Relaxed structures: amorphous Sb23Te40Se37

A learned potential made each cell by melting and quenching, and set its density. DFT then relaxed only the atoms.

A cell of the glass (Sb18Se29Te32), relaxed in r2SCAN-D3:
79
Lattice="13.7286 0 0 0 13.7286 0 0 0 13.7286" pbc="T T T"
Sb 4.81 3.91 0.056
Se 2.258 4.474 0.438
Se 0.269 0.62 0.514
Se 13.626 9.998 0.608
Se 7.671 2.787 0.812
Te 4.647 11.168 1.325
Te 10.662 9.06 1.821
Se 13.726 6.506 1.915
Sb 2.413 0.22 2.22
Se 10.055 4.927 2.404
Se 5.007 7.387 2.445
Te 7.997 8.591 2.436
Sb 13.353 3.192 2.478
Se 8.159 13.167 2.545
Sb 6.301 1.36 2.81
Se 4.415 3.631 2.8
Sb 3.011 9.267 2.87
Se 11.111 1.532 3.003
Te 0.883 11.714 3.325
Sb 11.605 6.776 3.433
Sb 6.529 4.861 3.622
Sb 5.864 11.479 3.844
Se 1.333 1.951 3.926
Se 4.511 13.687 4.454
Sb 10.371 3.534 4.662
Se 7.384 2.593 4.82
Se 12.859 4.43 4.806
Te 10.205 11.575 4.936
Te 12.12 13.693 4.913
Te 1.108 7.536 4.96
Se 4.125 9.865 5.081
Te 8.064 8.981 5.259
Te 12.502 9.627 5.357
Se 5.239 5.721 5.696
Te 1.776 12.585 5.795
Te 9.2 6.623 6.295
Se 11.441 1.406 6.888
Te 2.692 4.336 7.03
Te 4.033 1.849 7.147
Sb 8.682 13.461 7.11
Te 0.053 10.95 7.389
Te 1.958 7.636 7.55
Se 6.351 12.446 7.519
Te 7.017 5.395 7.626
Sb 0.48 1.018 8.249
Te 5.374 8.172 8.234
Se 0.583 3.645 8.403
Te 13.016 6.58 8.436
Te 10.941 4.417 8.52
Te 3.718 10.501 8.768
Te 11.598 8.921 8.909
Te 7.845 9.174 8.984
Te 8.437 1.975 9.066
Te 9.96 12.108 9.22
Se 3.068 0.843 9.253
Te 9.121 5.914 10.033
Sb 7.156 11.757 10.107
Se 12.922 0.765 10.474
Te 3.985 7.015 10.474
Te 4.303 4.289 10.59
Te 6.602 0.91 10.754
Se 4.707 11.071 10.988
Se 0.853 11.206 11.012
Sb 10.621 2.665 11.261
Se 11.148 9.131 11.456
Sb 1.342 4.129 11.789
Se 0.785 7.215 11.786
Te 1.631 1.101 12.088
Se 8.637 4.368 12.065
Sb 12.375 11.296 12.375
Sb 1.847 9.478 12.692
Se 7.792 10.989 12.734
Se 12.532 4.095 12.883
Te 7.647 8.453 12.853
Se 10.408 0.684 13.013
Te 4.292 1.126 13.323
Sb 12.43 6.716 13.352
Te 5.117 7.457 13.616
Sb 7.947 0.348 13.676

A cell of the glass (Sb18Se29Te31), relaxed in r2SCAN-D3:
78
Lattice="13.6653 0 0 0 13.6653 0 0 0 13.6653" pbc="T T T"
Se 13.28 1.013 0.121
Te 9.195 1.605 0.398
Se 9.191 8.578 0.525
Se 6.31 13.254 0.711
Te 8.401 4.335 0.79
Te 12.285 4.687 0.973
Te 4.854 9.334 0.96
Se 1.123 4.345 1.361
Sb 5.67 2.176 1.45
Sb 4.092 12.259 1.715
Se 4.543 4.947 2.172
Se 3.303 1.255 2.294
Sb 0.411 9.838 2.337
Se 12.003 6.659 2.412
Se 1.064 12.293 2.57
Se 11.175 12.331 2.695
Sb 11.376 2.374 2.85
Se 2.69 9.004 3.245
Te 8.371 10.902 3.19
Se 7.69 7.142 3.305
Te 9.312 0.223 3.469
Se 6.653 1.878 3.925
Te 6.253 9.096 3.916
Sb 2.412 6.338 4.01
Se 13.509 1.878 4.216
Sb 6.092 5.17 4.192
Se 9.957 3.937 4.321
Se 4.809 12.046 4.505
Sb 13.151 12.784 4.656
Sb 4.326 0.856 4.794
Se 2.179 3.52 4.884
Sb 11.999 5.415 5.114
Te 12.877 9.954 5.335
Se 4.477 6.697 5.542
Se 10.404 7.299 5.699
Te 9.065 11.104 5.983
Se 1.052 6.98 6.266
Sb 1.788 9.514 6.416
Te 1.692 13.068 6.543
Se 11.312 0.092 6.587
Te 7.341 9.173 6.984
Te 2.084 3.474 7.358
Te 9.171 2.739 7.69
Sb 13.404 0.892 7.973
Te 11.884 4.533 8.05
Te 7.586 0.339 8.217
Te 4.559 2.322 8.166
Te 7.303 4.559 8.344
Sb 10.118 6.721 8.342
Te 5.402 11.308 8.302
Te 9.864 12.467 8.858
Se 11.671 8.663 9.098
Se 1.416 9.641 9.072
Te 5.451 7.545 9.347
Sb 0.197 7.334 9.41
Te 3.835 13.555 9.401
Te 3.495 5.641 9.771
Se 13.427 12.985 10.043
Sb 4.26 9.859 10.569
Te 0.541 3.39 10.871
Se 8.682 11.585 11.045
Te 6.462 0.535 11.338
Sb 12.347 1.289 11.418
Te 10.231 5.891 11.408
Se 8.946 1.649 11.471
Sb 7.735 4.428 11.651
Sb 8.271 8.148 11.798
Se 5.254 2.659 11.918
Se 0.089 7.209 12.05
Te 3.422 5.219 12.497
Se 6.206 10.147 12.505
Te 2.907 12.585 12.658
Se 6.537 6.532 12.844
Te 2.392 7.997 12.899
Te 1.017 10.637 12.958
Te 10.265 12.212 12.987
Sb 1.772 2.488 13.228
Te 11.302 9.698 13.331

A cell of the glass (Sb18Se29Te31), relaxed in r2SCAN-D3:
78
Lattice="13.6653 0 0 0 13.6653 0 0 0 13.6653" pbc="T T T"
Te 5.631 1.685 0.198
Te 5.259 5.215 0.228
Te 8.914 3.92 0.523
Se 6.517 7.444 0.452
Sb 3.629 7.532 0.755
Te 0.74 6.541 1.01
Se 1.987 10.665 1.099
Te 1.819 13.43 1.07
Se 12.686 2.543 1.195
Se 11.609 11.25 1.517
Te 10.034 7.554 2.19
Sb 8.979 10.77 2.154
Se 8.17 13.387 2.2
Sb 11.225 4.112 2.672
Se 5.997 10.457 2.893
Sb 7.192 7.544 3.081
Se 3.867 13.516 3.143
Sb 10.777 0.31 3.199
Se 3.471 3.714 3.212
Se 3.901 7.502 3.335
Se 0 8.569 3.55
Sb 2.046 10.25 3.639
Se 7.437 5.063 3.795
Sb 1.777 5.641 3.805
Sb 6.316 12.635 4.102
Se 9.944 2.471 4.302
Te 0.091 1.278 4.363
Se 13.312 3.969 4.516
Se 0.458 12.047 4.827
Sb 3.359 1.753 4.899
Se 10.5 10.188 5.168
Te 6.222 2.106 5.387
Te 9.952 6.348 5.556
Sb 5.529 5.353 5.654
Te 10.254 12.673 5.684
Sb 12.942 9.482 5.912
Se 6.207 7.911 6.132
Te 4.254 11.028 6.155
Te 2.448 6.705 6.466
Se 11.948 7.212 6.982
Te 13.533 1.272 7.198
Te 6.529 11.866 7.536
Te 2.196 12.49 7.501
Sb 8.142 7.01 7.644
Te 11.796 3.389 7.677
Se 6.93 4.738 7.813
Te 6.05 0.899 7.864
Te 0.974 5.164 8.191
Te 2.676 3.001 8.456
Sb 9.779 10.097 8.565
Te 10.199 1.369 8.664
Se 12.275 10.872 8.772
Te 2.278 9.4 9.055
Te 4.8 6.441 9.587
Se 3.399 13.168 9.67
Sb 12.871 8.477 9.929
Te 9.72 5.25 9.971
Se 8.737 12.013 9.993
Se 8.942 2.815 10.39
Se 10.221 8.357 10.469
Te 4.302 3.949 10.561
Se 2.744 7.516 10.837
Te 12.607 5.137 11.145
Te 0.046 1.717 11.238
Sb 3.038 11.055 11.188
Se 5.469 10.124 11.273
Te 11.042 12.496 11.296
Se 6.262 0.15 11.948
Se 13.602 9.319 12.279
Te 0.236 12.894 12.343
Te 1.485 5.087 12.478
Sb 11.218 2.566 12.654
Sb 11.16 9.978 13.009
Se 9.97 0.257 13.103
Te 2.961 2.088 13.312
Te 9.85 6.376 13.329
Sb 5.88 11.615 13.345
Se 8.207 10.404 13.356

A cell of the glass (Sb18Se29Te32), relaxed in r2SCAN-D3:
79
Lattice="13.7286 0 0 0 13.7286 0 0 0 13.7286" pbc="T T T"
Sb 9.101 12.515 0.077
Sb 7.162 2.3 0.545
Te 2.655 7.891 0.65
Te 12.24 11.662 0.673
Se 2.094 3.767 0.894
Te 10.712 6.631 0.894
Te 6.511 8.595 1.138
Te 13.373 2.516 1.614
Se 9.035 0.839 1.695
Te 5.517 11.991 1.761
Te 1.183 5.948 1.943
Se 0.954 0.399 1.997
Te 4.865 0.921 2.251
Te 7.756 4.342 2.608
Te 10.495 4.54 2.762
Te 12.059 10.335 3.067
Te 8.432 7.926 3.194
Te 11.846 0.689 3.489
Se 4.425 8.494 3.629
Te 9.366 10.518 3.568
Sb 2.852 10.555 3.574
Se 4.425 4.557 3.837
Sb 2.536 2.732 4.171
Sb 2.729 6.42 4.552
Te 6.61 1.35 4.911
Se 0.697 4.383 4.888
Se 0.987 9.283 4.99
Te 6.703 12.288 5.115
Te 10.111 2.133 5.181
Se 13.684 0.471 5.275
Te 10.553 7.699 5.564
Te 3.985 12.022 5.821
Te 6.223 6.472 6.079
Se 3.436 2.113 6.585
Se 11.188 5.462 6.556
Te 6.619 9.105 6.672
Se 11.693 10.684 6.849
Sb 12.521 2.183 6.95
Sb 10.2 12.775 7.064
Se 7.709 2.052 7.174
Sb 2.335 9.354 7.254
Te 3.663 6.197 7.398
Se 1.629 11.971 7.807
Sb 9.12 8.825 7.937
Te 1.677 2.402 8.4
Te 1.088 5.142 8.435
Se 11.842 0.304 8.645
Se 0.319 8.457 8.61
Se 5.535 12.947 8.872
Te 5.854 1.775 9.146
Sb 11.285 6.153 9.136
Se 8.697 6.552 9.089
Se 8.75 11.972 9.052
Sb 12.971 10.799 9.196
Te 10.703 3.452 9.459
Se 4.363 9.84 9.465
Se 5.544 4.944 9.943
Sb 3.257 12.237 9.946
Sb 8.799 0.493 10.451
Se 11.184 9.516 10.799
Se 7.231 9.887 11.173
Se 0.389 2.693 11.255
Te 0.59 0.055 11.605
Se 4.373 1.698 11.588
Se 1.002 10.84 11.647
Sb 3.662 4.253 11.698
Te 2.142 7.366 11.723
Te 4.82 8.748 11.739
Sb 7.087 5.609 11.955
Se 10.791 13.383 12.023
Sb 11.679 3.009 12.16
Se 8.497 3.433 12.185
Se 7.129 13.489 12.311
Te 12.445 5.691 12.641
Sb 12.861 9.421 12.757
Te 8.586 8.842 12.999
Sb 2.643 0.689 13.545
Te 3.453 11.685 13.529
Se 5.192 4.994 13.679

A cell of the glass (Sb18Se29Te31), relaxed in r2SCAN-D3:
78
Lattice="13.6653 0 0 0 13.6653 0 0 0 13.6653" pbc="T T T"
Se 6.975 9.763 0.016
Te 12.221 2.159 0.104
Sb 7.842 13.035 0.388
Te 1.407 2.36 0.677
Sb 6.989 6.473 1.055
Te 3.742 12.371 1.145
Te 9.97 5.905 1.23
Sb 9.473 9.463 1.276
Se 10.042 12.059 1.318
Se 0.118 6.104 1.509
Se 5.884 4.248 1.726
Sb 2.663 5.209 1.885
Sb 8.518 2.798 2.126
Sb 0.734 8.486 2.489
Te 3.927 7.714 2.579
Te 11.29 1.897 2.678
Se 7.074 0.697 2.751
Se 11.891 9.411 2.816
Se 0.235 12.803 2.854
Te 1.347 1.496 3.315
Te 2.338 11.417 3.323
Se 8.35 9.112 3.684
Te 10.004 5.654 4.136
Sb 13.079 4.735 4.222
Se 2.211 4.247 4.285
Se 5.682 11.599 4.599
Sb 8.306 11.613 4.735
Sb 10.92 8.204 4.947
Te 6.633 4.282 4.987
Te 5.719 1.693 5.142
Sb 3.877 6.921 5.478
Te 0.021 7.173 5.478
Te 12.09 0.124 5.86
Te 9.516 1.054 5.857
Se 11.716 11.245 5.909
Se 6.354 7.816 6.094
Se 2.87 9.1 6.347
Se 12.254 3.553 6.571
Te 2.226 12.245 6.595
Te 1.688 1.277 6.696
Sb 5.516 10.343 6.893
Se 3.96 2.449 7.135
Se 8.149 11.041 7.252
Te 8.176 4.157 7.431
Te 10.316 5.874 7.709
Se 3.678 5.666 8.287
Te 0.316 3.909 8.401
Te 11.402 10.633 8.387
Te 9.065 0.4 8.517
Sb 6.62 6.742 8.619
Se 8.961 7.925 8.613
Se 0.095 9.819 8.838
Se 5.212 13.218 8.782
Te 13.578 6.605 9.08
Te 1.87 11.619 9.343
Te 3.052 7.78 9.37
Sb 12.544 0.168 9.585
Se 10.67 2.013 9.682
Sb 4.093 1.673 9.825
Se 6.229 3.088 9.796
Se 5.499 8.9 9.789
Se 0.588 1.479 11.111
Sb 5.536 12.182 11.096
Se 8.243 12.366 11.219
Sb 8.091 9.693 11.363
Se 11.743 12.415 11.614
Te 10.546 6.306 11.763
Se 3.274 4.255 11.902
Te 13.473 6.301 11.874
Te 10.894 9.097 11.884
Se 6.953 6.043 12.1
Te 3.187 6.741 12.268
Se 4.77 0.585 12.392
Sb 5.945 3.614 12.358
Te 2.943 10.423 12.972
Sb 0.063 13.377 13.028
Te 8.851 1.931 13.091
Te 0.331 9.913 13.58

A cell of the glass (Sb18Se29Te32), relaxed in r2SCAN-D3:
79
Lattice="13.7286 0 0 0 13.7286 0 0 0 13.7286" pbc="T T T"
Te 11.086 1.998 0.053
Te 1.924 8.87 0.056
Te 6.567 8.919 0.357
Sb 5.757 5.092 0.702
Sb 0.544 13.323 0.752
Sb 7.765 1.945 1.14
Se 11.999 0.41 1.848
Te 2.244 5.856 1.908
Se 5.47 2.91 2.017
Te 12.648 10.723 2.065
Se 4.995 8.566 2.329
Te 11.872 4.664 2.354
Se 8.327 6.545 2.411
Se 6.525 13.102 2.463
Te 12.292 7.47 2.557
Sb 9.077 12.435 2.697
Te 2.338 0.093 2.958
Se 1.941 3.531 3.059
Se 8.92 9.93 3.347
Se 2.582 11.293 3.382
Te 1.015 7.321 3.871
Sb 6.734 7.729 4.107
Sb 9.806 5.221 4.161
Se 8.592 2.961 4.299
Se 5.329 5.457 4.552
Te 13.225 1.407 4.741
Te 12.408 10.958 4.724
Te 5.553 1.171 5.102
Se 6.078 11.04 5.222
Se 9.39 13.117 5.196
Te 2.872 4.098 5.382
Te 1.334 11.167 5.581
Sb 8.598 10.721 5.88
Sb 6.767 3.753 6.115
Te 11.565 8.089 6.49
Te 3.446 8.462 6.573
Te 1.554 1.913 6.71
Te 11.825 4.905 6.664
Te 11.637 2.079 6.873
Se 8.061 6.112 6.867
Te 4.105 0.479 7.246
Sb 4.932 10.704 7.499
Se 0.323 5.715 7.952
Se 4.489 4.296 8.055
Te 12.486 11.242 8.235
Se 0.462 13.159 8.277
Sb 5.604 6.987 8.354
Se 6.891 9.358 8.547
Te 9.912 12.299 8.685
Te 6.958 13.402 8.709
Te 7.89 2.227 8.933
Sb 9.458 5.553 9.111
Sb 1.875 8.593 9.109
Te 10.885 8.023 9.169
Te 1.21 4.377 9.837
Se 2.495 10.868 10.213
Se 11.702 2.224 10.284
Sb 5.515 3.393 10.279
Se 3.728 7.287 10.353
Se 3.794 1.396 10.524
Sb 0.16 0.9 10.601
Te 7.194 6.385 10.664
Se 6.413 11.401 10.974
Te 8.601 9.884 11.51
Sb 10.36 0.15 11.551
Se 12.649 12.626 11.78
Te 0.115 8.104 11.9
Sb 4.115 9.822 12.037
Te 13.554 5.337 12.107
Te 10.41 5.438 12.417
Se 6.904 0.861 12.662
Se 3.778 4.365 12.761
Se 7.838 4.061 13.118
Sb 3.737 1.737 13.157
Te 10.354 8.016 13.201
Se 9.47 11.532 13.26
Se 1.042 1.992 13.418
Se 3.822 12.004 13.586
Sb 6.45 12.148 13.62
